Relaxed point defects in Ni4B3 (C2/c)

Each is one defect in a periodic cell, named by the atoms that it adds and removes. Nearby atoms may have rearranged, and its site needn't be the most stable one. Unless it was free, the lattice is the bulk crystal's, which may come from another functional.

One interstitial H atom (B24HNi32), relaxed in r2SCAN with the lattice free:
57
Lattice="4.6231 -0.0012 7.6783 1.6942 4.8636 -7.6153 -1.6944 4.8617 7.6129" pbc="T T T"
B 1.269 4.503 -5.701
B 2.439 4.527 -4.234
Ni 1.147 6.096 -3.816
Ni 2.355 4.566 -2.186
H 0.421 3.121 -1.855
B 0.423 5.379 -1.891
Ni 1.661 2.121 -1.578
Ni 1.664 7.006 -1.56
Ni 4.813 4.563 -1.53
B 1.582 5.275 -0.431
Ni 0.284 3.673 -0.026
Ni 3.44 6.122 0.024
Ni 0.28 8.55 -0.019
Ni 2.855 3.669 0.073
B 1.571 2.086 0.497
B 4.716 4.52 0.521
B 1.562 6.958 0.489
Ni 1.493 5.239 1.617
B -0.424 4.502 1.92
B 2.734 6.932 1.948
B 2.735 2.07 1.951
Ni 0.813 2.808 2.247
Ni 0.811 7.674 2.237
Ni 3.975 5.24 2.279
B 3.9 2.087 3.403
B 0.752 4.522 3.376
B 3.907 6.958 3.407
Ni 2.614 3.669 3.823
Ni -0.54 6.088 3.763
Ni 2.618 8.535 3.807
Ni 2.03 1.261 3.892
Ni 5.185 3.676 3.915
Ni 2.028 6.122 3.873
B 0.735 2.837 4.295
B 3.888 5.274 4.328
B 0.757 7.698 4.277
Ni 0.657 4.562 5.428
Ni 3.813 2.124 5.479
Ni 3.807 7.005 5.456
B -1.271 5.249 5.723
B 1.892 7.737 5.749
B 1.884 2.873 5.758
Ni 3.114 4.566 6.083
B 3.013 2.834 7.235
B -0.122 5.257 7.189
B 3.039 7.698 7.214
Ni 1.745 6.122 7.623
Ni 1.155 3.671 7.704
Ni 4.321 6.093 7.712
Ni 4.314 1.222 7.753
B 3.03 4.525 8.132
Ni -0.197 5.238 9.243
Ni 2.963 2.811 9.273
Ni 2.961 7.668 9.263
Ni 2.277 5.238 9.884
Ni 3.494 3.687 11.53
B 2.202 5.258 11.938
